Relaxed structures from a DFT study of the etch step CF4(g) → CF3 (on 1 Si) + F (on 1 Si) (CF4 breaking its C-F bond) on bare Si(100), with buckled dimers (p(2×2))

They can include metastable forms and reference structures, such as a clean host or a free molecule. Learned potentials proposed many of the starting structures, and made any amorphous part.

A slab (CF4H16Si56), relaxed in r2SCAN+rVV10 with the first 32 atoms held:
77
Lattice="10.8715 0 0 0 10.8715 0 0 0 27.5" pbc="T T F"
H 0.814 0.797 6.007
H 6.227 0.815 6
H 1.92 1.904 6.007
H 7.338 1.927 6
H 3.515 3.532 6.007
H 8.969 3.509 6
H 4.622 4.638 6.007
H 10.08 4.62 6
H 6.25 6.233 6.007
H 0.791 6.251 6
H 7.356 7.339 6.007
H 1.903 7.362 6
H 3.533 8.945 6
H 8.951 8.968 6.007
H 4.644 10.056 6
H 10.057 10.074 6.007
Si 0 0 6.928
Si 5.436 0 6.928
Si 2.718 2.718 6.928
Si 8.154 2.718 6.928
Si 0 5.436 6.928
Si 5.436 5.436 6.928
Si 2.718 8.154 6.928
Si 8.154 8.154 6.928
Si 4.077 1.359 8.287
Si 9.513 1.359 8.287
Si 1.359 4.077 8.287
Si 6.795 4.077 8.287
Si 4.077 6.795 8.287
Si 9.513 6.795 8.287
Si 1.359 9.513 8.287
Si 6.795 9.513 8.287
Si 8.143 0.012 9.643
Si 5.472 2.689 9.641
Si 10.836 2.758 9.643
Si 8.169 5.416 9.645
Si 2.702 5.453 9.645
Si 0.037 8.114 9.642
Si 5.401 8.18 9.645
Si 2.726 10.863 9.645
Si 1.344 1.381 10.918
Si 4.092 4.068 10.911
Si 6.773 6.786 10.917
Si 9.526 9.493 10.911
Si 6.817 1.358 11.08
Si 9.508 4.095 11.096
Si 1.365 6.779 11.095
Si 4.057 9.52 11.078
Si 2.706 2.748 12.235
Si 8.172 8.116 12.218
Si 10.869 10.869 12.243
Si 5.427 5.425 12.258
Si 5.439 0.003 12.454
Si 8.175 2.706 12.497
Si 0.004 5.433 12.515
Si 2.705 8.167 12.491
Si 4.041 1.441 13.718
Si 6.743 4.129 13.744
Si 4.126 6.73 13.73
Si 6.859 9.435 13.685
Si 9.677 1.371 13.782
Si 1.395 3.954 13.759
Si 9.491 6.922 13.754
Si 1.211 9.511 13.771
Si 1.978 0.708 14.504
Si 8.914 10.17 14.501
Si 4.907 3.256 14.902
Si 3.188 4.933 14.929
Si 7.681 5.946 14.879
Si 5.98 7.615 14.872
Si 0.449 2.313 15.21
Si 10.439 8.566 15.196
F 2.795 5.331 16.434
C 5.481 8.239 16.643
F 4.508 9.189 16.56
F 6.515 8.809 17.303
F 5.001 7.26 17.433

A slab (CF4H16Si56), relaxed in r2SCAN+rVV10 with the first 32 atoms held:
77
Lattice="10.8715 0 0 0 10.8715 0 0 0 27.5" pbc="T T F"
H 0.814 0.797 6.007
H 6.227 0.815 6
H 1.92 1.904 6.007
H 7.338 1.927 6
H 3.515 3.532 6.007
H 8.969 3.509 6
H 4.622 4.638 6.007
H 10.08 4.62 6
H 6.25 6.233 6.007
H 0.791 6.251 6
H 7.356 7.339 6.007
H 1.903 7.362 6
H 3.533 8.945 6
H 8.951 8.968 6.007
H 4.644 10.056 6
H 10.057 10.074 6.007
Si 0 0 6.928
Si 5.436 0 6.928
Si 2.718 2.718 6.928
Si 8.154 2.718 6.928
Si 0 5.436 6.928
Si 5.436 5.436 6.928
Si 2.718 8.154 6.928
Si 8.154 8.154 6.928
Si 4.077 1.359 8.287
Si 9.513 1.359 8.287
Si 1.359 4.077 8.287
Si 6.795 4.077 8.287
Si 4.077 6.795 8.287
Si 9.513 6.795 8.287
Si 1.359 9.513 8.287
Si 6.795 9.513 8.287
Si 8.145 0.01 9.644
Si 5.483 2.671 9.642
Si 10.824 2.765 9.643
Si 2.709 5.444 9.646
Si 8.163 5.427 9.646
Si 0.048 8.106 9.643
Si 5.388 8.201 9.642
Si 2.727 10.862 9.644
Si 1.336 1.383 10.901
Si 4.102 4.052 10.902
Si 6.77 6.82 10.9
Si 9.538 9.491 10.899
Si 6.818 1.337 11.1
Si 9.491 4.1 11.101
Si 1.38 6.77 11.101
Si 4.053 9.534 11.1
Si 0.002 0 12.227
Si 2.719 2.716 12.228
Si 5.437 5.436 12.228
Si 8.153 8.157 12.223
Si 5.436 0 12.505
Si 8.154 2.719 12.509
Si -0.001 5.435 12.512
Si 2.718 8.151 12.508
Si 9.664 1.36 13.759
Si 4.081 1.507 13.761
Si 1.359 3.924 13.762
Si 6.645 4.076 13.763
Si 4.226 6.794 13.763
Si 9.508 6.947 13.755
Si 6.791 9.362 13.759
Si 1.209 9.507 13.76
Si 2.023 0.693 14.492
Si 3.419 4.733 14.497
Si 7.447 6.141 14.491
Si 8.849 10.175 14.489
Si 0.453 2.262 15.211
Si 4.993 3.16 15.218
Si 5.876 7.714 15.22
Si 10.418 8.603 15.21
F 9.414 4.924 16.876
F 0.622 5.526 16.918
C 10.424 5.284 17.665
F 10.091 6.376 18.328
F 10.688 4.308 18.512

A slab (CF4H16Si56), relaxed in r2SCAN+rVV10 with the first 32 atoms held:
77
Lattice="10.8715 0 0 0 10.8715 0 0 0 27.5" pbc="T T F"
H 0.814 0.797 6.007
H 6.227 0.815 6
H 1.92 1.904 6.007
H 7.338 1.927 6
H 3.515 3.532 6.007
H 8.969 3.509 6
H 4.622 4.638 6.007
H 10.08 4.62 6
H 6.25 6.233 6.007
H 0.791 6.251 6
H 7.356 7.339 6.007
H 1.903 7.362 6
H 3.533 8.945 6
H 8.951 8.968 6.007
H 4.644 10.056 6
H 10.057 10.074 6.007
Si 0 0 6.928
Si 5.436 0 6.928
Si 2.718 2.718 6.928
Si 8.154 2.718 6.928
Si 0 5.436 6.928
Si 5.436 5.436 6.928
Si 2.718 8.154 6.928
Si 8.154 8.154 6.928
Si 4.077 1.359 8.287
Si 9.513 1.359 8.287
Si 1.359 4.077 8.287
Si 6.795 4.077 8.287
Si 4.077 6.795 8.287
Si 9.513 6.795 8.287
Si 1.359 9.513 8.287
Si 6.795 9.513 8.287
Si 8.145 0.008 9.646
Si 5.484 2.67 9.641
Si 10.824 2.766 9.642
Si 2.709 5.445 9.646
Si 8.162 5.427 9.645
Si 0.048 8.106 9.643
Si 5.387 8.201 9.643
Si 2.726 10.862 9.644
Si 1.333 1.381 10.898
Si 4.101 4.051 10.899
Si 6.769 6.818 10.901
Si 9.538 9.488 10.902
Si 6.818 1.337 11.1
Si 9.491 4.102 11.1
Si 1.382 6.773 11.102
Si 4.051 9.534 11.101
Si 0 0.001 12.23
Si 2.717 2.715 12.222
Si 5.435 5.434 12.228
Si 8.154 8.153 12.226
Si 5.431 0.001 12.504
Si 8.154 2.721 12.507
Si 0.003 5.437 12.51
Si 2.716 8.154 12.514
Si 9.668 1.372 13.761
Si 4.076 1.51 13.758
Si 1.364 3.925 13.756
Si 6.641 4.071 13.762
Si 4.229 6.796 13.763
Si 9.514 6.946 13.762
Si 6.79 9.364 13.753
Si 1.204 9.511 13.769
Si 2.016 0.701 14.495
Si 3.428 4.728 14.485
Si 7.457 6.129 14.49
Si 8.844 10.187 14.478
Si 0.45 2.281 15.225
Si 4.993 3.155 15.226
Si 5.89 7.706 15.208
Si 10.403 8.616 15.213
F 2.6 7.855 16.785
F 1.394 6.057 16.855
C 2.295 6.785 17.505
F 3.387 6.055 17.688
F 1.807 7.158 18.672

A slab (CF4H16Si56), relaxed in r2SCAN+rVV10 with the first 32 atoms held:
77
Lattice="10.8715 0 0 0 10.8715 0 0 0 27.5" pbc="T T F"
H 0.814 0.797 6.007
H 6.227 0.815 6
H 1.92 1.904 6.007
H 7.338 1.927 6
H 3.515 3.532 6.007
H 8.969 3.509 6
H 4.622 4.638 6.007
H 10.08 4.62 6
H 6.25 6.233 6.007
H 0.791 6.251 6
H 7.356 7.339 6.007
H 1.903 7.362 6
H 3.533 8.945 6
H 8.951 8.968 6.007
H 4.644 10.056 6
H 10.057 10.074 6.007
Si 0 0 6.928
Si 5.436 0 6.928
Si 2.718 2.718 6.928
Si 8.154 2.718 6.928
Si 0 5.436 6.928
Si 5.436 5.436 6.928
Si 2.718 8.154 6.928
Si 8.154 8.154 6.928
Si 4.077 1.359 8.287
Si 9.513 1.359 8.287
Si 1.359 4.077 8.287
Si 6.795 4.077 8.287
Si 4.077 6.795 8.287
Si 9.513 6.795 8.287
Si 1.359 9.513 8.287
Si 6.795 9.513 8.287
Si 8.144 0.01 9.644
Si 5.483 2.671 9.643
Si 10.825 2.765 9.642
Si 2.709 5.445 9.645
Si 8.163 5.426 9.645
Si 0.048 8.106 9.642
Si 5.388 8.201 9.642
Si 2.727 10.862 9.646
Si 1.336 1.383 10.902
Si 4.101 4.053 10.901
Si 6.77 6.819 10.899
Si 9.538 9.491 10.898
Si 6.817 1.336 11.101
Si 9.491 4.098 11.101
Si 1.382 6.772 11.101
Si 4.054 9.535 11.102
Si 0.001 0 12.228
Si 2.718 2.719 12.228
Si 5.436 5.435 12.226
Si 8.155 8.157 12.221
Si 5.437 0 12.509
Si 8.154 2.717 12.508
Si 0.001 5.435 12.507
Si 2.719 8.152 12.51
Si 9.663 1.359 13.763
Si 4.078 1.509 13.761
Si 1.36 3.928 13.763
Si 6.644 4.075 13.759
Si 4.231 6.796 13.763
Si 9.511 6.946 13.752
Si 6.795 9.36 13.759
Si 1.206 9.507 13.763
Si 2.018 0.696 14.492
Si 3.42 4.737 14.496
Si 7.45 6.139 14.478
Si 8.854 10.169 14.495
Si 0.449 2.269 15.215
Si 4.992 3.163 15.218
Si 5.883 7.71 15.224
Si 10.423 8.592 15.218
F 9.043 4.958 16.929
F 7.173 4.994 18.014
C 8.453 5.326 18.066
F 8.57 6.634 18.212
F 9.035 4.707 19.077
